Relaxed structures from a DFT study of Zn at the Σ9 (221)[1-10] symmetric tilt grain boundary in bcc Mo

They can include metastable forms and reference structures, such as a clean host or a free molecule. Learned potentials proposed many of the starting structures, and made any amorphous part.

A periodic cell (143 Mo and 1 Zn atoms), relaxed in r2SCAN with the first 21 atoms held:
144
Lattice="6.6838 6.6838 0 -6.6838 6.6838 0 0 0 25.7116" pbc="T T T"
Mo -2.228 5.874 0.525
Mo 2.228 5.874 0.525
Mo 0 12.558 0.525
Mo 0 4.36 0.55
Mo -2.228 11.044 0.55
Mo 2.228 11.044 0.55
Mo -2.228 2.847 0.97
Mo 2.228 2.847 0.97
Mo 0 9.531 0.97
Mo 0 1.44 1.784
Mo -2.228 8.124 1.784
Mo 2.228 8.124 1.784
Mo -2.228 5.255 23.908
Mo 2.228 5.255 23.908
Mo 0 11.939 23.908
Mo -4.456 6.87 24.622
Mo 0 6.87 24.622
Mo 4.456 6.87 24.622
Mo 0 1.664 24.924
Mo -2.228 8.348 24.924
Mo 2.228 8.348 24.924
Mo -4.455 6.611 2.284
Mo 0 6.611 2.282
Mo 4.456 6.61 2.283
Mo -2.229 5.047 2.84
Mo 2.228 5.046 2.84
Mo 0.001 11.731 2.84
Mo -0.001 3.598 3.254
Mo -2.226 10.282 3.253
Mo 2.228 10.282 3.254
Mo -4.456 8.801 3.81
Mo -0.001 8.801 3.808
Mo 4.457 8.8 3.808
Mo -0.001 0.648 4.373
Mo -2.227 7.332 4.372
Mo 2.227 7.333 4.372
Mo -4.456 5.83 4.881
Mo 0.001 5.828 4.881
Mo 4.455 5.828 4.881
Mo -2.229 4.338 5.396
Mo 2.228 4.337 5.395
Mo 0 11.022 5.396
Mo -0.002 2.854 5.926
Mo -2.226 9.537 5.926
Mo 2.229 9.537 5.925
Mo -4.456 8.057 6.448
Mo -0.001 8.054 6.449
Mo 4.456 8.053 6.449
Mo -2.226 6.561 6.979
Mo 2.228 6.561 6.983
Mo -0.001 13.245 6.979
Mo -4.455 5.083 7.512
Mo 0.001 5.08 7.504
Mo 4.456 5.08 7.504
Mo -2.232 3.586 8.029
Mo 2.228 3.59 8.026
Mo 0.005 10.27 8.029
Mo -0.003 2.113 8.544
Mo -2.225 8.797 8.544
Mo 2.228 8.8 8.538
Mo -4.455 7.292 9.082
Mo -0.003 7.294 9.083
Mo 4.46 7.294 9.083
Mo -2.218 5.82 9.605
Mo 2.228 5.829 9.595
Mo -0.01 12.504 9.604
Mo -0.003 4.344 10.162
Mo -2.224 11.029 10.161
Mo 2.228 11.031 10.179
Mo 2.229 2.857 10.642
Mo -2.24 2.851 10.664
Mo 0.011 9.535 10.665
Mo 2.23 8.095 11.013
Mo 0.005 1.436 11.054
Mo -2.229 8.118 11.055
Mo -4.456 6.504 11.758
Mo 0.05 6.509 11.799
Mo 4.406 6.511 11.799
Mo -2.205 5.043 12.081
Mo 2.229 5.026 12.09
Mo -0.022 11.727 12.08
Mo -0.01 0.792 13.382
Mo -2.206 2.318 13.415
Mo 2.228 2.312 13.402
Zn 2.228 7.438 13.363
Mo -2.219 7.476 13.383
Mo -0.022 9.002 13.415
Mo -0.025 3.825 13.799
Mo 2.227 10.446 13.812
Mo -2.206 10.508 13.798
Mo 2.226 5.212 14.64
Mo -2.243 5.232 14.652
Mo 0.011 11.916 14.651
Mo -4.457 6.744 15.13
Mo 0.052 6.754 15.09
Mo 4.403 6.753 15.091
Mo 0.003 1.624 15.694
Mo -2.234 8.308 15.695
Mo 2.226 8.311 15.683
Mo -2.234 3.066 16.099
Mo 2.226 3.069 16.108
Mo 0.004 9.75 16.1
Mo -4.458 4.553 16.655
Mo -0.01 4.558 16.653
Mo 4.463 4.558 16.652
Mo -2.217 6.029 17.213
Mo 2.225 6.031 17.221
Mo -0.014 12.713 17.212
Mo -4.457 7.518 17.73
Mo 0.002 7.526 17.719
Mo 4.451 7.526 17.719
Mo 0 2.34 18.239
Mo -2.231 9.024 18.24
Mo 2.226 9.021 18.247
Mo -2.232 3.82 18.77
Mo 2.227 3.822 18.764
Mo 0.001 10.504 18.771
Mo -4.457 5.306 19.287
Mo -0.003 5.305 19.294
Mo 4.455 5.306 19.293
Mo -0.006 0.114 19.829
Mo -2.225 6.798 19.829
Mo 2.227 6.795 19.825
Mo -0.001 8.28 20.348
Mo 4.457 8.281 20.348
Mo -4.456 8.28 20.353
Mo 0 3.092 20.867
Mo -2.23 9.776 20.867
Mo 2.226 9.774 20.872
Mo -2.23 4.568 21.386
Mo 2.227 4.568 21.385
Mo 0.001 11.251 21.385
Mo -4.457 6.068 21.931
Mo 0 6.067 21.934
Mo 4.454 6.067 21.934
Mo -0.002 0.861 22.446
Mo -2.228 7.544 22.446
Mo 2.227 7.546 22.443
Mo -2.227 2.34 23.011
Mo 2.227 2.341 23.01
Mo -0.002 9.025 23.012
Mo -0.002 3.828 23.493
Mo -2.23 10.511 23.492
Mo 2.227 10.511 23.492

A periodic cell (144 Mo and 1 Zn atoms), relaxed in r2SCAN with the first 21 atoms held:
145
Lattice="6.6838 6.6838 0 -6.6838 6.6838 0 0 0 25.7116" pbc="T T T"
Mo -2.228 5.874 0.525
Mo 2.228 5.874 0.525
Mo 0 12.558 0.525
Mo 0 4.36 0.55
Mo -2.228 11.044 0.55
Mo 2.228 11.044 0.55
Mo -2.228 2.847 0.97
Mo 2.228 2.847 0.97
Mo 0 9.531 0.97
Mo 0 1.44 1.784
Mo -2.228 8.124 1.784
Mo 2.228 8.124 1.784
Mo -2.228 5.255 23.908
Mo 2.228 5.255 23.908
Mo 0 11.939 23.908
Mo -4.456 6.87 24.622
Mo 0 6.87 24.622
Mo 4.456 6.87 24.622
Mo 0 1.664 24.924
Mo -2.228 8.348 24.924
Mo 2.228 8.348 24.924
Mo -4.456 6.605 2.262
Mo 0.002 6.604 2.262
Mo 4.457 6.604 2.263
Mo -2.228 5.036 2.824
Mo 2.227 5.035 2.822
Mo 0.002 11.718 2.822
Mo -0.002 3.591 3.237
Mo -2.228 10.274 3.232
Mo 2.231 10.274 3.237
Mo -4.457 8.788 3.786
Mo 0.003 8.788 3.785
Mo 4.457 8.79 3.783
Mo 0 0.633 4.346
Mo -2.228 7.315 4.344
Mo 2.228 7.317 4.346
Mo 4.457 5.814 4.842
Mo -4.456 5.808 4.851
Mo 0.001 5.809 4.851
Mo -2.228 4.32 5.367
Mo 2.222 4.315 5.361
Mo 0.006 10.999 5.361
Mo -0.006 2.83 5.891
Mo -2.227 9.512 5.883
Mo 2.236 9.514 5.891
Mo -4.462 8.025 6.408
Mo 0.007 8.025 6.408
Mo 4.456 8.037 6.414
Mo -2.227 6.525 6.94
Mo 2.23 6.538 6.94
Mo 0 13.223 6.941
Mo 4.458 5.067 7.422
Mo -4.457 5.046 7.472
Mo 0.005 5.046 7.473
Mo 2.212 3.549 7.962
Mo -2.227 3.556 7.994
Mo 0.018 10.232 7.963
Mo -2.227 8.748 8.443
Mo -0.001 2.076 8.507
Mo 2.23 8.76 8.506
Mo -4.472 7.249 9.032
Mo 0.018 7.248 9.032
Mo 4.456 7.285 9.041
Mo -2.227 5.741 9.543
Mo 2.224 5.794 9.564
Mo 0.006 12.478 9.564
Mo -2.227 11.03 9.881
Mo 0.013 4.303 10.147
Mo 2.217 10.987 10.146
Mo -2.229 2.815 10.61
Mo 2.229 2.803 10.573
Mo -0.001 9.487 10.574
Mo -2.227 7.889 10.913
Mo 0.014 1.403 11.034
Mo 2.217 8.088 11.034
Mo 4.457 6.481 11.719
Mo -4.456 6.437 11.783
Mo 0.002 6.438 11.782
Mo -2.226 4.976 12.076
Mo 2.257 4.992 12.07
Zn -2.228 10.077 12.123
Mo -0.028 11.677 12.071
Mo -0.012 0.819 13.376
Mo -2.228 2.327 13.421
Mo 2.2 2.352 13.438
Mo 2.241 7.502 13.376
Mo -2.227 7.598 13.369
Mo 0.028 9.037 13.438
Mo -0.007 3.858 13.873
Mo 2.233 10.541 13.872
Mo -2.228 10.641 14.428
Mo -2.229 5.3 14.629
Mo 2.191 5.296 14.703
Mo 0.035 11.98 14.703
Mo -4.454 6.799 15.156
Mo -0.001 6.801 15.156
Mo 4.456 6.821 15.171
Mo -0.001 1.665 15.707
Mo -2.229 8.339 15.745
Mo 2.228 8.349 15.706
Mo -2.229 3.119 16.128
Mo 2.181 3.102 16.19
Mo 0.046 9.785 16.19
Mo -4.439 4.593 16.692
Mo -0.018 4.593 16.693
Mo 4.455 4.619 16.808
Mo -2.229 6.06 17.242
Mo 2.217 6.074 17.27
Mo 0.008 12.758 17.271
Mo -4.456 7.563 17.766
Mo -0.002 7.563 17.766
Mo 4.455 7.582 17.773
Mo -0.016 2.368 18.284
Mo -2.229 9.044 18.302
Mo 2.241 9.052 18.284
Mo -2.229 3.861 18.804
Mo 2.214 3.85 18.818
Mo 0.013 10.534 18.819
Mo -4.455 5.331 19.326
Mo -0.004 5.331 19.326
Mo 4.455 5.341 19.351
Mo 0.002 0.144 19.865
Mo -2.229 6.821 19.861
Mo 2.224 6.828 19.864
Mo -4.459 8.302 20.382
Mo 0.002 8.303 20.383
Mo 4.456 8.306 20.39
Mo -0.006 3.113 20.895
Mo -2.229 9.795 20.901
Mo 2.232 9.797 20.896
Mo -2.229 4.586 21.407
Mo 2.225 4.584 21.415
Mo 0.001 11.268 21.415
Mo -4.456 6.083 21.956
Mo -0.001 6.083 21.955
Mo 4.455 6.084 21.957
Mo 0 0.874 22.464
Mo -2.229 7.557 22.463
Mo 2.226 7.557 22.464
Mo -2.228 2.354 23.032
Mo 2.227 2.353 23.028
Mo 0 9.037 23.028
Mo -0.003 3.834 23.51
Mo -2.229 10.516 23.512
Mo 2.228 10.517 23.51

A periodic cell (143 Mo and 1 Zn atoms), relaxed in r2SCAN with the first 21 atoms held:
144
Lattice="6.6838 6.6838 0 -6.6838 6.6838 0 0 0 25.7116" pbc="T T T"
Mo -2.228 5.874 0.525
Mo 2.228 5.874 0.525
Mo 0 12.558 0.525
Mo 0 4.36 0.55
Mo -2.228 11.044 0.55
Mo 2.228 11.044 0.55
Mo -2.228 2.847 0.97
Mo 2.228 2.847 0.97
Mo 0 9.531 0.97
Mo 0 1.44 1.784
Mo -2.228 8.124 1.784
Mo 2.228 8.124 1.784
Mo -2.228 5.255 23.908
Mo 2.228 5.255 23.908
Mo 0 11.939 23.908
Mo -4.456 6.87 24.622
Mo 0 6.87 24.622
Mo 4.456 6.87 24.622
Mo 0 1.664 24.924
Mo -2.228 8.348 24.924
Mo 2.228 8.348 24.924
Mo -4.455 6.602 2.281
Mo 0.001 6.601 2.276
Mo 4.456 6.6 2.277
Mo -2.23 5.033 2.84
Mo 2.228 5.028 2.838
Mo 0.002 11.716 2.84
Mo 2.228 10.268 3.249
Mo -0.001 3.584 3.257
Mo -2.227 10.267 3.257
Mo -4.456 8.778 3.811
Mo -0.001 8.779 3.815
Mo 4.459 8.779 3.815
Mo -0.002 0.621 4.369
Mo -2.227 7.305 4.369
Mo 2.227 7.303 4.37
Mo -4.456 5.804 4.891
Mo -0.002 5.798 4.882
Mo 4.458 5.798 4.881
Mo -2.234 4.306 5.394
Mo 2.227 4.305 5.397
Mo 0.004 10.99 5.394
Mo 0.005 2.817 5.932
Mo -2.232 9.501 5.932
Mo 2.228 9.504 5.915
Mo -4.457 8.009 6.446
Mo -0.005 8.014 6.442
Mo 4.46 8.014 6.443
Mo -2.216 6.519 6.999
Mo 2.227 6.512 6.969
Mo -0.011 13.203 6.998
Mo -4.455 5.041 7.515
Mo -0.016 5.032 7.503
Mo 4.473 5.032 7.503
Mo -2.229 3.534 8.035
Mo 2.228 3.533 8.028
Mo 0.001 10.217 8.034
Mo -0.011 2.06 8.537
Mo -2.218 8.745 8.536
Mo 2.228 8.77 8.454
Mo -4.456 7.233 9.099
Mo 0.04 7.232 9.123
Mo 4.415 7.233 9.122
Mo 2.228 5.704 9.556
Mo -2.229 5.767 9.615
Mo 0.001 12.451 9.615
Mo -0.021 4.263 10.181
Mo -2.205 10.947 10.182
Mo 2.228 10.951 10.175
Mo 2.227 2.771 10.62
Mo -2.254 2.787 10.678
Mo 0.024 9.47 10.679
Zn 2.227 7.936 10.824
Mo -0.018 1.384 11.033
Mo -2.209 8.068 11.033
Mo -4.453 6.446 11.822
Mo 0.043 6.413 11.901
Mo 4.415 6.415 11.899
Mo 2.229 4.946 12.024
Mo -2.226 4.977 12.09
Mo 0.001 11.664 12.09
Mo 2.231 7.703 13.268
Mo -0.002 0.846 13.366
Mo 2.23 2.372 13.418
Mo -2.219 7.531 13.365
Mo -2.202 2.404 13.47
Mo -0.021 9.089 13.47
Mo -0.002 3.889 13.835
Mo -2.225 10.574 13.832
Mo 2.229 10.602 13.821
Mo 2.229 5.382 14.546
Mo -2.226 5.319 14.65
Mo -0.002 12.002 14.651
Mo -4.454 6.804 15.144
Mo 0.007 6.814 15.123
Mo 4.452 6.813 15.123
Mo 2.229 8.352 15.649
Mo 0.01 1.681 15.691
Mo -2.237 8.365 15.69
Mo -2.226 3.133 16.105
Mo 2.229 3.147 16.084
Mo 0 9.816 16.105
Mo -4.456 4.605 16.671
Mo 0.016 4.618 16.65
Mo 4.441 4.618 16.651
Mo -2.226 6.081 17.226
Mo 2.228 6.084 17.195
Mo -0.002 12.765 17.226
Mo -4.455 7.579 17.733
Mo 0.004 7.581 17.722
Mo 4.452 7.582 17.722
Mo 0.002 2.386 18.243
Mo -2.23 9.07 18.243
Mo 2.228 9.066 18.244
Mo -2.223 3.864 18.774
Mo 2.228 3.865 18.77
Mo -0.005 10.548 18.773
Mo -4.456 5.346 19.299
Mo 0.005 5.346 19.289
Mo 4.45 5.347 19.29
Mo -0.002 0.151 19.83
Mo -2.227 6.835 19.831
Mo 2.228 6.832 19.826
Mo -4.455 8.315 20.354
Mo 0 8.311 20.354
Mo 4.457 8.312 20.354
Mo 0.001 3.12 20.869
Mo -2.229 9.804 20.869
Mo 2.227 9.803 20.865
Mo -2.227 4.592 21.385
Mo 2.228 4.593 21.384
Mo -0.002 11.275 21.385
Mo -4.457 6.085 21.934
Mo 0 6.086 21.934
Mo 4.455 6.087 21.934
Mo 0 0.877 22.448
Mo -2.228 7.561 22.447
Mo 2.227 7.561 22.446
Mo -2.228 2.355 23.006
Mo 2.228 2.353 23.008
Mo 0.001 9.039 23.006
Mo -0.001 3.835 23.492
Mo -2.229 10.519 23.493
Mo 2.227 10.519 23.492

A periodic cell (143 Mo and 1 Zn atoms), relaxed in r2SCAN with the first 21 atoms held:
144
Lattice="6.6838 6.6838 0 -6.6838 6.6838 0 0 0 25.7116" pbc="T T T"
Mo -2.228 5.874 0.525
Mo 2.228 5.874 0.525
Mo 0 12.558 0.525
Mo 0 4.36 0.55
Mo -2.228 11.044 0.55
Mo 2.228 11.044 0.55
Mo -2.228 2.847 0.97
Mo 2.228 2.847 0.97
Mo 0 9.531 0.97
Mo 0 1.44 1.784
Mo -2.228 8.124 1.784
Mo 2.228 8.124 1.784
Mo -2.228 5.255 23.908
Mo 2.228 5.255 23.908
Mo 0 11.939 23.908
Mo -4.456 6.87 24.622
Mo 0 6.87 24.622
Mo 4.456 6.87 24.622
Mo 0 1.664 24.924
Mo -2.228 8.348 24.924
Mo 2.228 8.348 24.924
Mo -4.455 6.612 2.279
Mo 0 6.613 2.28
Mo 4.454 6.613 2.279
Mo -2.228 5.05 2.842
Mo 2.229 5.051 2.843
Mo 0.001 11.734 2.844
Mo 0.001 3.602 3.254
Mo -2.225 10.285 3.251
Mo 2.227 10.284 3.251
Mo -4.457 8.806 3.81
Mo 0 8.805 3.81
Mo 4.457 8.805 3.811
Mo 0 0.652 4.365
Mo -2.23 7.336 4.371
Mo 2.228 7.336 4.371
Mo -4.457 5.835 4.886
Mo 0 5.833 4.881
Mo 4.457 5.835 4.885
Mo -2.233 4.341 5.394
Mo 2.231 4.34 5.395
Mo -0.001 11.023 5.398
Mo 0 2.86 5.929
Mo -2.23 9.542 5.927
Mo 2.229 9.542 5.926
Mo -4.461 8.06 6.447
Mo -0.001 8.058 6.449
Mo 4.46 8.06 6.448
Mo -2.231 6.568 6.987
Mo 2.231 6.567 6.986
Mo 0 13.251 6.985
Mo -4.462 5.085 7.514
Mo 0 5.081 7.501
Mo 4.464 5.085 7.515
Mo -2.241 3.597 8.035
Mo 2.24 3.597 8.034
Mo 0 10.275 8.021
Mo 0 2.125 8.543
Mo -2.237 8.798 8.534
Mo 2.237 8.799 8.534
Mo -4.462 7.306 9.093
Mo 0 7.285 9.073
Mo 4.461 7.307 9.093
Mo -2.238 5.824 9.598
Mo 2.236 5.823 9.598
Mo 0 12.524 9.601
Mo 0 4.35 10.172
Mo -2.18 11.04 10.194
Mo 2.176 11.039 10.195
Mo -2.242 2.876 10.648
Mo 2.241 2.875 10.649
Mo -0.001 9.494 10.604
Mo 0 1.481 11.046
Mo -2.227 8.121 11.052
Mo 2.23 8.123 11.053
Mo -4.44 6.534 11.785
Mo 0 6.489 11.766
Mo 4.439 6.538 11.782
Mo -2.251 5.035 12.087
Mo 2.25 5.034 12.087
Zn -0.002 11.59 12.098
Mo 0 0.749 13.318
Mo -2.223 2.318 13.407
Mo 2.222 2.317 13.408
Mo -2.211 7.476 13.38
Mo 2.21 7.475 13.379
Mo -0.001 9.003 13.36
Mo -0.001 3.814 13.799
Mo -2.232 10.502 13.776
Mo 2.231 10.501 13.777
Mo -2.227 5.227 14.65
Mo 2.226 5.227 14.65
Mo 0 11.909 14.626
Mo -4.446 6.736 15.112
Mo 4.446 6.737 15.112
Mo -0.001 6.756 15.129
Mo -0.001 1.613 15.644
Mo -2.227 8.315 15.689
Mo 2.227 8.316 15.689
Mo -2.227 3.065 16.09
Mo 2.226 3.065 16.09
Mo -0.001 9.771 16.094
Mo -4.46 4.557 16.649
Mo 4.459 4.557 16.649
Mo 0 4.545 16.653
Mo -2.228 6.026 17.217
Mo 2.225 6.026 17.216
Mo -0.002 12.724 17.215
Mo -4.46 7.528 17.718
Mo 0 7.529 17.726
Mo 4.459 7.528 17.719
Mo -0.002 2.336 18.234
Mo -2.229 9.022 18.24
Mo 2.226 9.023 18.241
Mo -2.229 3.82 18.768
Mo 2.228 3.819 18.768
Mo 0 10.508 18.767
Mo -4.459 5.309 19.29
Mo -0.001 5.305 19.29
Mo 4.456 5.307 19.29
Mo -0.001 0.113 19.826
Mo -2.23 6.798 19.827
Mo 2.229 6.798 19.827
Mo 4.455 8.282 20.35
Mo -4.455 8.282 20.351
Mo 0 8.281 20.35
Mo 0 3.09 20.862
Mo -2.228 9.776 20.864
Mo 2.226 9.776 20.864
Mo -2.229 4.567 21.385
Mo 2.227 4.568 21.385
Mo -0.001 11.253 21.385
Mo -4.457 6.066 21.932
Mo -0.001 6.065 21.93
Mo 4.455 6.066 21.932
Mo -0.001 0.862 22.445
Mo -2.229 7.544 22.445
Mo 2.227 7.545 22.444
Mo -2.228 2.341 23.005
Mo 2.227 2.341 23.006
Mo -0.001 9.024 23.007
Mo -0.001 3.827 23.492
Mo -2.229 10.51 23.491
Mo 2.227 10.511 23.492

A periodic cell (143 Mo and 1 Zn atoms), relaxed in r2SCAN with the first 21 atoms held:
144
Lattice="6.6838 6.6838 0 -6.6838 6.6838 0 0 0 25.7116" pbc="T T T"
Mo -2.228 5.874 0.525
Mo 2.228 5.874 0.525
Mo 0 12.558 0.525
Mo 0 4.36 0.55
Mo -2.228 11.044 0.55
Mo 2.228 11.044 0.55
Mo -2.228 2.847 0.97
Mo 2.228 2.847 0.97
Mo 0 9.531 0.97
Mo 0 1.44 1.784
Mo -2.228 8.124 1.784
Mo 2.228 8.124 1.784
Mo -2.228 5.255 23.908
Mo 2.228 5.255 23.908
Mo 0 11.939 23.908
Mo -4.456 6.87 24.622
Mo 0 6.87 24.622
Mo 4.456 6.87 24.622
Mo 0 1.664 24.924
Mo -2.228 8.348 24.924
Mo 2.228 8.348 24.924
Mo -4.456 6.609 2.279
Mo 0.001 6.609 2.282
Mo 4.456 6.61 2.28
Mo -2.228 5.044 2.839
Mo 2.228 5.044 2.839
Mo 0 11.728 2.84
Mo 0.001 3.596 3.252
Mo -2.227 10.28 3.253
Mo 2.228 10.28 3.253
Mo -4.455 8.797 3.808
Mo 0.001 8.798 3.808
Mo 4.456 8.798 3.808
Mo 0 0.643 4.37
Mo -2.228 7.327 4.371
Mo 2.227 7.327 4.371
Mo -4.455 5.825 4.88
Mo 0 5.825 4.879
Mo 4.456 5.825 4.88
Mo -2.229 4.332 5.393
Mo 2.228 4.333 5.393
Mo 0 11.016 5.395
Mo 0 2.848 5.922
Mo -2.227 9.532 5.923
Mo 2.228 9.532 5.923
Mo -4.455 8.049 6.445
Mo 0 8.048 6.447
Mo 4.455 8.049 6.446
Mo -2.226 6.557 6.982
Mo 2.227 6.557 6.982
Mo 0.001 13.24 6.979
Mo -4.455 5.073 7.504
Mo 0.001 5.074 7.504
Mo 4.458 5.073 7.504
Mo -2.229 3.58 8.018
Mo 2.23 3.579 8.018
Mo 0.001 10.264 8.021
Mo 0.001 2.103 8.534
Mo -2.224 8.788 8.542
Mo 2.225 8.788 8.543
Mo -4.453 7.288 9.083
Mo 0.001 7.292 9.095
Mo 4.454 7.287 9.083
Mo -2.225 5.811 9.598
Mo 2.226 5.811 9.599
Mo 0 12.496 9.598
Mo 0.001 4.329 10.15
Mo -2.224 11.018 10.164
Mo 2.225 11.017 10.166
Mo -2.225 2.846 10.637
Mo 2.225 2.846 10.638
Mo 0 9.533 10.663
Mo 0.001 1.419 11.046
Mo -2.237 8.104 11.062
Mo 2.24 8.104 11.062
Mo -4.442 6.488 11.771
Mo 0 6.478 11.792
Mo 4.444 6.49 11.77
Mo -2.216 5.006 12.072
Mo 2.217 5.007 12.073
Mo 0.001 11.713 12.079
Mo 0 0.814 13.381
Mo -2.235 2.313 13.41
Mo 2.232 2.311 13.41
Mo -2.198 7.497 13.398
Mo 2.197 7.495 13.398
Mo 0 9.022 13.388
Mo -2.232 10.532 13.807
Mo 2.227 10.532 13.809
Mo -0.001 3.862 13.889
Mo -2.26 5.228 14.64
Mo 2.259 5.226 14.641
Mo -0.002 11.93 14.649
Zn 0 6.776 15.023
Mo -4.453 6.746 15.147
Mo 4.452 6.745 15.148
Mo -0.001 1.627 15.693
Mo -2.24 8.316 15.709
Mo 2.24 8.316 15.709
Mo -2.24 3.074 16.113
Mo 2.239 3.073 16.114
Mo 0 9.733 16.091
Mo -0.001 4.549 16.64
Mo -4.464 4.556 16.662
Mo 4.463 4.555 16.663
Mo -2.194 6.038 17.203
Mo 2.191 6.038 17.204
Mo -0.002 12.706 17.223
Mo -4.461 7.531 17.732
Mo -0.001 7.543 17.741
Mo 4.46 7.531 17.733
Mo -0.001 2.341 18.24
Mo -2.228 9.027 18.253
Mo 2.226 9.027 18.253
Mo -2.23 3.824 18.77
Mo 2.228 3.824 18.77
Mo 0 10.51 18.777
Mo -4.449 5.311 19.287
Mo -0.001 5.305 19.296
Mo 4.445 5.311 19.288
Mo -0.001 0.11 19.837
Mo -2.23 6.798 19.83
Mo 2.229 6.798 19.83
Mo -4.461 8.283 20.352
Mo 0 8.28 20.352
Mo 4.461 8.283 20.351
Mo -0.001 3.093 20.867
Mo -2.228 9.775 20.869
Mo 2.226 9.775 20.869
Mo -2.229 4.568 21.386
Mo 2.227 4.568 21.386
Mo -0.001 11.249 21.384
Mo -4.455 6.065 21.937
Mo -0.001 6.068 21.931
Mo 4.454 6.065 21.937
Mo 0 0.86 22.447
Mo -2.228 7.546 22.442
Mo 2.227 7.546 22.442
Mo -2.229 2.34 23.01
Mo 2.228 2.341 23.01
Mo -0.001 9.027 23.021
Mo -0.001 3.827 23.493
Mo -2.229 10.511 23.493
Mo 2.227 10.511 23.492

A periodic cell (143 Mo and 1 Zn atoms), relaxed in r2SCAN with the first 21 atoms held:
144
Lattice="6.6838 6.6838 0 -6.6838 6.6838 0 0 0 25.7116" pbc="T T T"
Mo -2.228 5.874 0.525
Mo 2.228 5.874 0.525
Mo 0 12.558 0.525
Mo 0 4.36 0.55
Mo -2.228 11.044 0.55
Mo 2.228 11.044 0.55
Mo -2.228 2.847 0.97
Mo 2.228 2.847 0.97
Mo 0 9.531 0.97
Mo 0 1.44 1.784
Mo -2.228 8.124 1.784
Mo 2.228 8.124 1.784
Mo -2.228 5.255 23.908
Mo 2.228 5.255 23.908
Mo 0 11.939 23.908
Mo -4.456 6.87 24.622
Mo 0 6.87 24.622
Mo 4.456 6.87 24.622
Mo 0 1.664 24.924
Mo -2.228 8.348 24.924
Mo 2.228 8.348 24.924
Mo -4.457 6.629 2.285
Mo -0.001 6.63 2.284
Mo 4.455 6.63 2.285
Mo -2.23 5.07 2.846
Mo 2.228 5.072 2.847
Mo 0 11.755 2.847
Mo 0.001 3.621 3.249
Mo -2.228 10.306 3.25
Mo 2.229 10.305 3.251
Mo -4.457 8.833 3.811
Mo 0 8.832 3.811
Mo 4.457 8.832 3.811
Mo -0.001 0.689 4.372
Mo -2.228 7.37 4.371
Mo 2.226 7.37 4.371
Mo -4.456 5.871 4.885
Mo 0 5.868 4.883
Mo 4.457 5.87 4.884
Mo -2.227 4.383 5.397
Mo 2.226 4.383 5.397
Mo -0.001 11.066 5.394
Mo -0.001 2.903 5.932
Mo -2.228 9.588 5.927
Mo 2.227 9.589 5.927
Mo -4.454 8.113 6.452
Mo -0.002 8.11 6.452
Mo 4.451 8.113 6.451
Mo -2.229 6.622 6.978
Mo 2.228 6.622 6.978
Mo -0.001 13.307 6.981
Mo -4.462 5.142 7.507
Mo 0 5.138 7.505
Mo 4.463 5.143 7.508
Mo -2.232 3.655 8.03
Mo 2.231 3.655 8.03
Mo -0.001 10.345 8.03
Mo -0.001 2.183 8.562
Mo -2.228 8.87 8.558
Mo 2.226 8.868 8.558
Mo -4.456 7.376 9.079
Mo -0.001 7.378 9.078
Mo 4.454 7.375 9.08
Mo -2.226 5.881 9.584
Mo 2.225 5.88 9.584
Mo 0 12.591 9.6
Mo -0.001 4.408 10.161
Mo -2.219 11.106 10.152
Mo 2.217 11.107 10.15
Mo -2.229 2.937 10.696
Mo 2.225 2.937 10.697
Mo -0.001 9.652 10.706
Mo -0.001 1.505 11.133
Mo -2.217 8.193 11.086
Mo 2.216 8.193 11.085
Mo -4.434 6.624 11.698
Mo -0.001 6.616 11.704
Mo 4.432 6.624 11.699
Mo -2.233 5.114 12.099
Mo 2.229 5.115 12.101
Mo -0.001 11.817 12.158
Mo -2.234 10.456 13.069
Mo 2.232 10.458 13.073
Mo -2.214 2.281 13.397
Mo 2.215 2.279 13.396
Mo -2.212 7.44 13.413
Mo 2.21 7.442 13.412
Mo -0.001 8.98 13.431
Mo -0.001 0.7 13.468
Mo 0.001 3.777 13.764
Mo -2.241 5.142 14.669
Mo 2.246 5.143 14.669
Zn 0.001 11.663 14.709
Mo 0.001 6.644 15.093
Mo -4.459 6.663 15.055
Mo 4.46 6.661 15.054
Mo 0 1.592 15.717
Mo -2.243 8.248 15.72
Mo 2.241 8.248 15.72
Mo -2.242 3.012 16.11
Mo 2.242 3.012 16.111
Mo 0 9.603 16.18
Mo 0.001 4.497 16.643
Mo -2.182 11.174 16.602
Mo 2.184 11.173 16.603
Mo -2.237 5.972 17.203
Mo 2.237 5.972 17.203
Mo 0 12.665 17.209
Mo 0 7.45 17.734
Mo -4.465 7.468 17.712
Mo 4.466 7.468 17.711
Mo 0 2.29 18.239
Mo -2.241 8.962 18.258
Mo 2.24 8.962 18.258
Mo -2.238 3.769 18.759
Mo 2.24 3.769 18.759
Mo 0 10.45 18.773
Mo -4.459 5.259 19.281
Mo 0 5.256 19.294
Mo 4.457 5.258 19.281
Mo 0 0.064 19.818
Mo -2.231 6.752 19.82
Mo 2.231 6.753 19.82
Mo -4.462 8.24 20.349
Mo 0.001 8.24 20.349
Mo 4.464 8.24 20.349
Mo 0 3.056 20.859
Mo -2.229 9.74 20.863
Mo 2.228 9.741 20.862
Mo -2.233 4.534 21.383
Mo 2.232 4.535 21.384
Mo -0.001 11.22 21.379
Mo -4.457 6.042 21.928
Mo 0 6.039 21.932
Mo 4.457 6.041 21.928
Mo 0 0.84 22.444
Mo -2.229 7.522 22.438
Mo 2.229 7.523 22.438
Mo -2.228 2.325 23.003
Mo 2.227 2.326 23.004
Mo 0.001 9.007 23.006
Mo -0.001 3.817 23.489
Mo -2.226 10.498 23.492
Mo 2.224 10.499 23.492
